Relaxed surfaces of Hg3CdO4 (P-43m)

Miller indices refer to the conventional cell with roughly a = 5.2 Å. A slab's termination, or an adsorbate's site, needn't be the most stable one. Unless it was free, the lattice is the bulk crystal's, which may come from another functional.

A (110) slab (3 Cd, 9 Hg and 12 O atoms), relaxed in r2SCAN with the first 8 atoms held:
24
Lattice="5.1806 0 0 0 7.3265 0 0 0 23.581" pbc="T T F"
Cd 0 0 10.853
O 3.916 1.789 10.853
Hg 0 3.663 10.853
O 3.916 5.538 10.853
O 1.265 0 12.642
Hg 2.59 1.832 12.685
O 1.265 3.663 12.728
Hg 2.59 5.495 12.685
Hg 4.336 0 7.205
O 3.969 1.96 7.204
O 3.969 5.367 7.204
Cd 5.105 3.663 7.59
O 1.136 0 8.961
Hg 2.502 1.7 9.054
O 1.443 3.663 9.078
Hg 2.502 5.627 9.054
Hg 4.496 0 14.445
Cd 0.12 3.663 14.538
O 3.997 1.974 14.551
O 3.997 5.353 14.551
O 1.447 3.663 16.33
Hg 2.291 1.817 16.5
Hg 2.291 5.509 16.5
O 3.052 0 16.863

A (211) slab (5 Cd, 15 Hg and 20 O atoms), relaxed in r2SCAN with the first 16 atoms held:
40
Lattice="7.3265 0 0 0 8.9731 0 0 0 23.8974" pbc="T T F"
O 0 2.261 10.313
Hg 0 0 10.362
Cd 3.663 0 10.362
O 3.663 2.191 10.362
Hg 1.832 2.991 11.42
Hg 5.495 2.991 11.42
O 1.789 5.252 11.445
O 5.538 5.252 11.445
O 3.663 8.243 12.428
Cd 0 5.982 12.477
Hg 3.663 5.982 12.477
O 0 8.173 12.477
Hg 1.832 0 13.535
Hg 5.495 0 13.535
O 1.874 2.261 13.56
O 5.452 2.261 13.56
O 1.683 3.442 7.442
O 5.731 3.309 7.467
Hg 3.725 3.79 7.474
O 3.777 6.219 7.926
Hg 5.538 1.429 8.215
Hg 1.813 1.565 8.192
Hg 1.861 6.337 8.612
Cd 7.325 4.043 8.92
O 7.267 6.152 9.138
O 5.45 8.633 9.134
O 1.873 8.759 9.084
Hg 4.929 6.028 9.596
Cd 3.652 3.024 14.536
O 4.04 5.161 14.635
O 0.249 5.266 14.556
Hg 0.166 3.305 15.145
Hg 2.667 6.4 15.402
Hg 6.259 6.602 15.354
O 4.966 8.09 15.712
O 1.321 7.794 15.951
O 0.236 1.606 16.214
Hg 2.396 0.509 16.403
Cd 5.583 1.119 16.423
O 3.689 2.044 16.582

A (210) slab (10 Cd, 30 Hg and 40 O atoms), relaxed in r2SCAN with the first 28 atoms held:
80
Lattice="10.3613 0 0 0 11.5842 0 0 0 25.9642" pbc="T T F"
O 3.916 4.014 11.231
O 9.096 4.014 11.231
O 1.265 9.833 11.285
O 6.446 9.833 11.285
Hg 2.59 0 11.824
Hg 7.771 0 11.824
Hg 0 5.792 11.824
Hg 5.181 5.792 11.824
O 1.265 1.751 12.362
O 6.446 1.751 12.362
O 3.916 7.57 12.416
O 9.096 7.57 12.416
Hg 2.59 3.475 12.982
Hg 7.771 3.475 12.982
Cd 0 9.267 12.982
Cd 5.181 9.267 12.982
O 3.916 10.964 13.548
O 9.096 10.964 13.548
O 1.265 5.199 13.602
O 6.446 5.199 13.602
Hg 0 1.158 14.141
Hg 5.181 1.158 14.141
Hg 2.59 6.951 14.141
Hg 7.771 6.951 14.141
O 3.916 2.937 14.733
O 9.096 2.937 14.733
O 1.265 8.702 14.679
O 6.446 8.702 14.679
O 1.677 11.042 6.975
O 6.858 11.042 6.975
O 3.234 5.979 7.576
O 8.415 5.979 7.576
Hg 1.583 1.165 7.978
Hg 6.764 1.165 7.978
Hg 2.871 9.857 8.02
Hg 8.052 9.857 8.02
Hg 2.334 4.46 8.438
Hg 7.514 4.46 8.438
Cd 4.769 6.723 8.687
Cd 9.95 6.723 8.687
O 1.238 2.849 8.996
O 6.418 2.849 8.996
O 4.073 8.796 9.205
O 9.254 8.796 9.205
O 3.724 0.753 9.83
O 8.905 0.753 9.83
O 1.171 6.355 9.983
O 6.352 6.355 9.983
Hg 5.073 10.885 10.226
Hg 10.254 10.885 10.226
Cd 5.083 2.373 10.69
Cd 10.264 2.373 10.69
Hg 2.526 7.828 10.688
Hg 7.707 7.828 10.688
Cd 5.086 4.782 15.223
Cd 10.267 4.782 15.223
Hg 2.609 9.801 15.701
Hg 7.79 9.801 15.701
O 3.881 6.426 15.959
O 9.062 6.426 15.959
O 1.207 0.423 16.077
O 6.388 0.423 16.077
Hg 2.449 2.157 16.14
Hg 7.63 2.157 16.14
O 1.41 4.202 16.811
O 6.59 4.202 16.811
Hg 2.337 6.466 17.262
Hg 7.518 6.466 17.262
O 3.907 10.002 17.307
O 9.088 10.002 17.307
Cd 4.756 0.341 17.449
Cd 9.937 0.341 17.449
Hg 4.992 8.353 17.74
Hg 10.173 8.353 17.74
Hg 5.153 3.272 17.848
Hg 10.334 3.272 17.848
O 3.733 1.963 18.352
O 8.914 1.963 18.352
O 0.807 6.82 18.499
O 5.987 6.82 18.499

A (100) slab (3 Cd, 9 Hg and 12 O atoms), relaxed in r2SCAN:
24
Lattice="5.1806 0 0 0 5.1806 0 0 0 29.9219" pbc="T T F"
Hg 2.59 0 8.158
O 4.026 1.355 8.451
O 1.154 3.825 8.451
Cd 0 0 9.786
Hg 2.59 2.59 9.755
O 1.311 1.228 11.054
O 3.87 3.953 11.054
Hg 0 2.59 12.265
Hg 2.59 0 12.486
O 3.955 1.303 13.696
O 1.226 3.877 13.696
Cd 0 0 14.961
Hg 2.59 2.59 14.961
O 1.303 1.226 16.226
O 3.877 3.955 16.226
Hg 0 2.59 17.436
Hg 2.59 0 17.656
O 3.953 1.311 18.868
O 1.228 3.87 18.868
Cd 0 0 20.136
Hg 2.59 2.59 20.167
O 1.355 1.154 21.471
O 3.825 4.026 21.471
Hg 0 2.59 21.764
